Relaxed crystal structures

MgBeSi (P63/mmc), relaxed in PBE:
{"group": "P6_3/mmc", "cell": {"a": 3.826, "c": 7.372}, "sites": [["Mg", "2a", 0, 0, 0], ["Be", "2c", "1/3", "2/3", 0.25], ["Si", "2d", "1/3", "2/3", 0.75]]}

LiBeSi (P63/mmc), relaxed in PBE:
{"group": "P6_3/mmc", "cell": {"a": 3.933, "c": 5.635}, "sites": [["Li", "2a", 0, 0, 0], ["Be", "2c", "1/3", "2/3", 0.25], ["Si", "2d", "1/3", "2/3", 0.75]]}

NaAlSi (P63/mmc), relaxed in PBE:
{"group": "P6_3/mmc", "cell": {"a": 4.202, "c": 9.29}, "sites": [["Na", "2a", 0, 0, 0], ["Al", "2c", "1/3", "2/3", 0.25], ["Si", "2d", "1/3", "2/3", 0.75]]}

BaIrB (P63/mmc), relaxed in r2SCAN:
{"group": "P6_3/mmc", "cell": {"a": 3.661, "c": 10.355}, "sites": [["Ba", "2a", 0, 0, 0], ["B", "2c", "1/3", "2/3", 0.25], ["Ir", "2d", "1/3", "2/3", 0.75]]}

KIrB (P63/mmc), relaxed in r2SCAN:
{"group": "P6_3/mmc", "cell": {"a": 3.496, "c": 10.825}, "sites": [["K", "2a", 0, 0, 0], ["B", "2c", "1/3", "2/3", 0.25], ["Ir", "2d", "1/3", "2/3", 0.75]]}
